Relaxed crystal structures

HfOsSi (Ama2), relaxed in r2SCAN:
{"group": "Ama2", "cell": {"a": 7.38, "b": 11.488, "c": 6.614}, "sites": [["Hf", "4b", 0.25, 0.0005, 0], ["Hf", "4b", 0.25, 0.2071, 0.3742], ["Hf", "4b", 0.25, 0.7917, 0.3718], ["Os", "4a", 0, 0, 0.3338], ["Os", "8c", 0.9792, 0.1239, 0.7037], ["Si", "4b", 0.25, 0.014, 0.5866], ["Si", "8c", 0, 0.1671, 0.0802]]}

HfOsSi (P4/nmm), relaxed in r2SCAN:
{"group": "P4/nmm", "origin": 2, "cell": {"a": 3.971, "c": 6.376}, "sites": [["Hf", "2c", 0.25, 0.25, 0.6816], ["Os", "2a", 0.75, 0.25, 0], ["Si", "2c", 0.25, 0.25, 0.2308]]}

HfOsSi (P21/m), relaxed in r2SCAN:
{"group": "P2_1/m", "cell": {"a": 6.496, "b": 3.927, "c": 11.166, "beta": 90.64}, "sites": [["Hf", "2e", 0.336, 0.75, 0.0816], ["Hf", "2e", 0.9974, 0.75, 0.2964], ["Hf", "2e", 0.4858, 0.75, 0.3721], ["Os", "2e", 0.0186, 0.25, 0.0895], ["Os", "2e", 0.6498, 0.25, 0.2051], ["Os", "2e", 0.1625, 0.25, 0.4637], ["Si", "2e", 0.7702, 0.75, 0.0921], ["Si", "2e", 0.2774, 0.25, 0.252], ["Si", "2e", 0.7844, 0.25, 0.4181]]}

HfOsSi (P-62m), relaxed in LDA:
{"group": "P-62m", "cell": {"a": 6.533, "c": 3.678}, "sites": [["Hf", "3g", 0.5841, 0, 0.5], ["Os", "3f", 0.2468, 0, 0], ["Si", "1b", 0, 0, 0.5], ["Si", "2c", "1/3", "2/3", 0]]}

HfOsSi (F-43m), relaxed in LDA:
{"group": "F-43m", "cell": {"a": 5.98}, "sites": [["Hf", "4a", 0, 0, 0], ["Os", "4c", 0.25, 0.25, 0.25], ["Si", "4b", 0.5, 0.5, 0.5]]}

HfOsSi (P-62m), relaxed in LDA:
{"group": "P-62m", "cell": {"a": 6.617, "c": 3.736}, "sites": [["Hf", "3g", 0.591, 0, 0.5], ["Si", "3f", 0.2486, 0, 0], ["Os", "1b", 0, 0, 0.5], ["Os", "2c", "1/3", "2/3", 0]]}

HfOsSi (Amm2), relaxed in r2SCAN:
{"group": "Amm2", "cell": {"a": 7.371, "b": 11.473, "c": 6.63}, "sites": [["Hf", "2a", 0, 0, 0.0059], ["Hf", "2b", 0.5, 0, 0], ["Hf", "4d", 0, 0.2086, 0.3791], ["Hf", "4e", 0.5, 0.2093, 0.3802], ["Os", "4c", 0.2728, 0, 0.3405], ["Os", "8f", 0.2347, 0.1232, 0.7126], ["Si", "2a", 0, 0, 0.5551], ["Si", "2b", 0.5, 0, 0.607], ["Si", "8f", 0.2506, 0.1663, 0.0888]]}
